Relaxed structures from a DFT study of gaseous Al(SH)3; name: tris(sulfanyl)aluminium

They can include metastable forms and fragments. An ion may have rearranged or come apart. Learned potentials proposed many of the starting structures.

The neutral form of Al(SH)3 (1 Al, 3 H and 3 S atoms, singlet), relaxed in ωB97X-D3(BJ):
7
pbc="F F F"
Al -0.004 0 0.007
S 1.024 1.812 0.602
H 2.098 1.146 1.05
S 0.919 -1.93 0.35
H -0.102 -2.6 -0.205
S -1.959 0.116 -0.918
H -1.976 1.456 -0.886

The cation of Al(SH)3 (1 Al, 3 H and 3 S atoms, charge +1, doublet), relaxed in ωB97X-D3(BJ):
7
pbc="F F F"
Al 0.281 -0.313 -0.048
S 1.139 1.734 0.083
H 1.09 1.738 1.43
S 1.02 -2.275 -0.284
H -0.221 -2.798 -0.27
S -1.629 0.794 0.198
H -1.68 1.12 -1.108

The anion of Al(SH)3 (1 Al, 3 H and 3 S atoms, charge -1, doublet), relaxed in ωB97X-D3(BJ):
7
pbc="F F F"
Al 0.294 0.033 -0.744
S 1.154 1.846 0.331
H 2.225 1.184 0.786
S 0.431 -1.619 0.826
H 0.013 -2.588 0.002
S -1.871 0.533 -1.243
H -2.246 0.612 0.042
